Relaxed crystal structures

Nb2Pd3 (I4/mmm), relaxed in r2SCAN:
{"group": "I4/mmm", "cell": {"a": 2.817, "c": 20.025}, "sites": [["Nb", "4e", 0, 0, 0.3983], ["Pd", "2a", 0, 0, 0], ["Pd", "4e", 0, 0, 0.1992]]}

Nb2Ru3Pt3 (Pmmm), relaxed in r2SCAN:
{"group": "Pmmm", "cell": {"a": 3.904, "b": 3.987, "c": 7.674}, "sites": [["Nb", "2q", 0, 0, 0.2426], ["Ru", "1b", 0.5, 0, 0], ["Ru", "1d", 0.5, 0, 0.5], ["Ru", "1e", 0, 0.5, 0], ["Pt", "1g", 0, 0.5, 0.5], ["Pt", "2t", 0.5, 0.5, 0.249]]}

Nb2Pt3 (I4/mmm), relaxed in r2SCAN:
{"group": "I4/mmm", "cell": {"a": 2.813, "c": 20.233}, "sites": [["Nb", "4e", 0, 0, 0.3987], ["Pt", "2a", 0, 0, 0], ["Pt", "4e", 0, 0, 0.1975]]}

NbAu (Pmmn), relaxed in r2SCAN:
{"group": "Pmmn", "origin": 2, "cell": {"a": 3.688, "b": 3.187, "c": 6.027}, "sites": [["Nb", "2a", 0.25, 0.25, 0.6314], ["Au", "2a", 0.25, 0.25, 0.1262]]}
